Relaxed structures: I4/mmm Mn2Au(001) on R-3m MgAl2Se4(0001)

8 cells of Mn2Au(001) on 7 of MgAl2Se4(0001), with [100] along [10-10]; the film is strained by +2.5% and +1.5% in the plane and −2.2% along its normal. The learned potential PET-MAD placed the film on the substrate, for up to three pairs of terminations. DFT then relaxed up to 6 Å on each side of the interface, with the rest of the substrate held and the rest of the film rigid, and the same atoms of each slab alone.

The interface (28 Al, 24 Au, 14 Mg, 48 Mn and 56 Se atoms), relaxed in r2SCAN+rVV10:
170
Lattice="0 6.7102 0 -13.5596 -3.3551 0 0 0 48" pbc="T T F"
Se -11.619 -2.251 6.596
Se -13.556 1.104 6.596
Se -9.682 1.104 6.596
Se -5.808 1.104 6.596
Se -1.934 1.104 6.596
Se -7.745 4.459 6.596
Se -3.871 4.459 6.596
Al -13.557 -1.133 7.655
Al -9.683 -1.133 7.655
Al -5.809 -1.133 7.655
Al -11.62 2.222 7.655
Al -7.746 2.222 7.655
Al -3.872 2.222 7.655
Al -1.935 5.577 7.655
Se -9.685 -1.119 9.939
Se -5.81 -1.119 9.939
Se -11.622 2.236 9.939
Se -7.747 2.236 9.939
Se -3.873 2.236 9.939
Se 0.001 2.236 9.939
Se -1.936 5.591 9.939
Mg -11.623 -2.237 11.373
Mg -9.685 1.118 11.373
Mg -5.811 1.118 11.373
Mg -1.937 1.118 11.373
Mg -7.748 4.473 11.373
Mg -3.874 4.473 11.373
Mg 0 4.473 11.373
Se -11.623 0 12.805
Se -7.748 0 12.805
Se -3.874 0 12.805
Se 0 0 12.805
Se -9.685 3.355 12.805
Se -5.811 3.355 12.805
Se -1.937 3.355 12.805
Al -11.623 0 15.09
Al -7.748 0 15.09
Al -3.874 0 15.09
Al 0 0 15.09
Al -9.685 3.355 15.09
Al -5.811 3.355 15.09
Al -1.937 3.355 15.09
Se -11.623 -2.237 16.142
Se -9.685 1.118 16.142
Se -5.811 1.118 16.142
Se -1.937 1.118 16.142
Se -7.748 4.473 16.142
Se -3.874 4.473 16.142
Se 0 4.474 16.142
Se -11.623 0 19.46
Se -7.748 0 19.46
Se -3.874 0 19.46
Se 0 0 19.46
Se -9.685 3.355 19.46
Se -5.811 3.355 19.46
Se -1.937 3.355 19.46
Al -11.623 -2.237 20.513
Al -9.685 1.118 20.513
Al -5.811 1.118 20.513
Al -1.937 1.118 20.513
Al -7.748 4.473 20.513
Al -3.874 4.473 20.513
Al 0 4.473 20.513
Se -11.623 -2.237 22.797
Se -9.685 1.118 22.797
Se -5.811 1.118 22.797
Se -1.937 1.118 22.797
Se -7.748 4.473 22.797
Se -3.874 4.473 22.797
Se 0 4.474 22.797
Mg -11.623 0 24.23
Mg -7.748 0 24.23
Mg -3.874 0 24.23
Mg 0 0 24.23
Mg -9.685 3.355 24.23
Mg -5.811 3.355 24.23
Mg -1.937 3.355 24.23
Se -9.706 -1.028 25.681
Se -3.911 2.176 25.687
Se -5.834 -1.256 25.802
Se -7.882 2.172 25.777
Se -0.003 2.223 25.783
Se -1.85 5.625 25.794
Se -11.583 2.258 25.979
Al -9.723 1.104 27.052
Al -7.132 4.025 27.183
Al -0.146 5.322 27.432
Al -3.772 1.208 27.809
Al -9.274 -1.773 28.069
Al -0.043 2.813 28.134
Se -11.187 -0.163 28.609
Se -7.737 0.157 28.55
Al -5.445 -0.245 29.019
Se -2.666 3 29.2
Se -6.031 3.339 29.348
Se -12.695 3.487 29.309
Se -2.411 -0.431 29.384
Se -9.498 2.753 29.392
Mn -0.573 4.676 30.272
Mn -0.832 1.598 30.368
Mn -10.727 -1.788 30.484
Mn -7.802 -1.624 30.468
Mn -4.319 1.55 30.548
Mn -4.237 4.781 30.455
Mn -11.121 1.291 30.612
Mn -7.594 1.5 30.574
Mn -12.712 -0.272 31.873
Mn -5.88 -0.166 31.852
Mn -2.55 -0.207 31.876
Mn -9.326 -0.117 31.949
Mn -12.683 3.201 31.877
Mn -2.494 3.163 31.881
Mn -9.32 3.142 31.954
Mn -5.976 3.223 31.959
Au -7.633 -1.823 33.244
Au -0.858 1.461 33.212
Au -4.217 4.831 33.231
Au -0.808 4.85 33.187
Au -10.99 -1.866 33.256
Au -11.055 1.49 33.287
Au -7.591 1.487 33.286
Au -4.22 1.514 33.261
Mn -12.721 -0.212 34.636
Mn -5.903 -0.199 34.631
Mn -2.534 -0.201 34.623
Mn -12.718 3.179 34.63
Mn -9.308 3.165 34.642
Mn -5.923 3.185 34.646
Mn -2.5 3.176 34.622
Mn -9.321 -0.174 34.66
Mn -11.006 -1.867 36.005
Mn -7.616 -1.867 36.005
Mn -11.006 1.488 36.005
Mn -7.616 1.488 36.005
Mn -4.226 1.488 36.005
Mn -0.836 1.488 36.005
Mn -4.226 4.843 36.005
Mn -0.836 4.843 36.005
Au -12.701 -0.19 37.4
Au -9.311 -0.19 37.4
Au -5.921 -0.19 37.4
Au -2.531 -0.19 37.4
Au -12.701 3.165 37.4
Au -9.311 3.165 37.4
Au -5.921 3.165 37.4
Au -2.531 3.165 37.4
Mn -11.006 -1.867 38.794
Mn -7.616 -1.867 38.794
Mn -11.006 1.488 38.794
Mn -7.616 1.488 38.794
Mn -4.226 1.488 38.794
Mn -0.836 1.488 38.794
Mn -4.226 4.843 38.794
Mn -0.836 4.843 38.794
Mn -12.701 -0.19 40.139
Mn -9.311 -0.19 40.139
Mn -5.921 -0.19 40.139
Mn -2.531 -0.19 40.139
Mn -12.701 3.165 40.139
Mn -9.311 3.165 40.139
Mn -5.921 3.165 40.139
Mn -2.531 3.165 40.139
Au -11.006 -1.867 41.533
Au -7.616 -1.867 41.533
Au -11.006 1.488 41.533
Au -7.616 1.488 41.533
Au -4.226 1.488 41.533
Au -0.836 1.488 41.533
Au -4.226 4.843 41.533
Au -0.836 4.843 41.533

The strained slab of I4/mmm Mn2Au(001) alone (24 Au and 48 Mn atoms), relaxed in r2SCAN+rVV10:
72
Lattice="0 6.7102 0 -13.5596 -3.3551 0 0 0 25.6" pbc="T T F"
Mn -10.973 -1.933 7.277
Mn -10.973 1.422 7.277
Mn -7.583 1.422 7.277
Mn -4.193 1.422 7.277
Mn -0.803 1.422 7.277
Mn -7.583 4.777 7.277
Mn -4.193 4.777 7.277
Mn -0.803 4.777 7.277
Mn -12.668 -0.256 8.59
Mn -9.278 -0.256 8.59
Mn -5.888 -0.256 8.59
Mn -2.498 -0.256 8.59
Mn -12.668 3.1 8.59
Mn -9.278 3.099 8.59
Mn -5.888 3.1 8.59
Mn -2.498 3.099 8.59
Au -10.973 -1.933 10.028
Au -10.973 1.422 10.028
Au -7.583 1.422 10.028
Au -4.193 1.422 10.028
Au -0.803 1.422 10.028
Au -7.583 4.777 10.028
Au -4.193 4.777 10.028
Au -0.803 4.777 10.028
Mn -12.668 -0.256 11.402
Mn -9.278 -0.256 11.402
Mn -5.888 -0.256 11.402
Mn -2.498 -0.256 11.402
Mn -12.668 3.099 11.402
Mn -9.278 3.099 11.402
Mn -5.888 3.099 11.402
Mn -2.498 3.099 11.402
Mn -10.973 -1.933 12.775
Mn -10.973 1.422 12.775
Mn -7.583 1.422 12.775
Mn -4.193 1.422 12.775
Mn -0.803 1.422 12.775
Mn -7.583 4.777 12.775
Mn -4.193 4.777 12.775
Mn -0.803 4.777 12.775
Au -12.668 -0.256 14.169
Au -9.278 -0.256 14.169
Au -5.888 -0.256 14.169
Au -2.498 -0.256 14.169
Au -12.668 3.099 14.169
Au -9.278 3.099 14.169
Au -5.888 3.099 14.169
Au -2.498 3.099 14.169
Mn -10.973 -1.933 15.564
Mn -10.973 1.422 15.564
Mn -7.583 1.422 15.564
Mn -4.193 1.422 15.564
Mn -0.803 1.422 15.564
Mn -7.583 4.777 15.564
Mn -4.193 4.777 15.564
Mn -0.803 4.777 15.564
Mn -12.668 -0.256 16.908
Mn -9.278 -0.256 16.908
Mn -5.888 -0.256 16.908
Mn -2.498 -0.256 16.908
Mn -12.668 3.099 16.908
Mn -9.278 3.099 16.908
Mn -5.888 3.099 16.908
Mn -2.498 3.099 16.908
Au -10.973 -1.933 18.303
Au -10.973 1.422 18.303
Au -7.583 1.422 18.303
Au -4.193 1.422 18.303
Au -0.803 1.422 18.303
Au -7.583 4.777 18.303
Au -4.193 4.777 18.303
Au -0.803 4.777 18.303
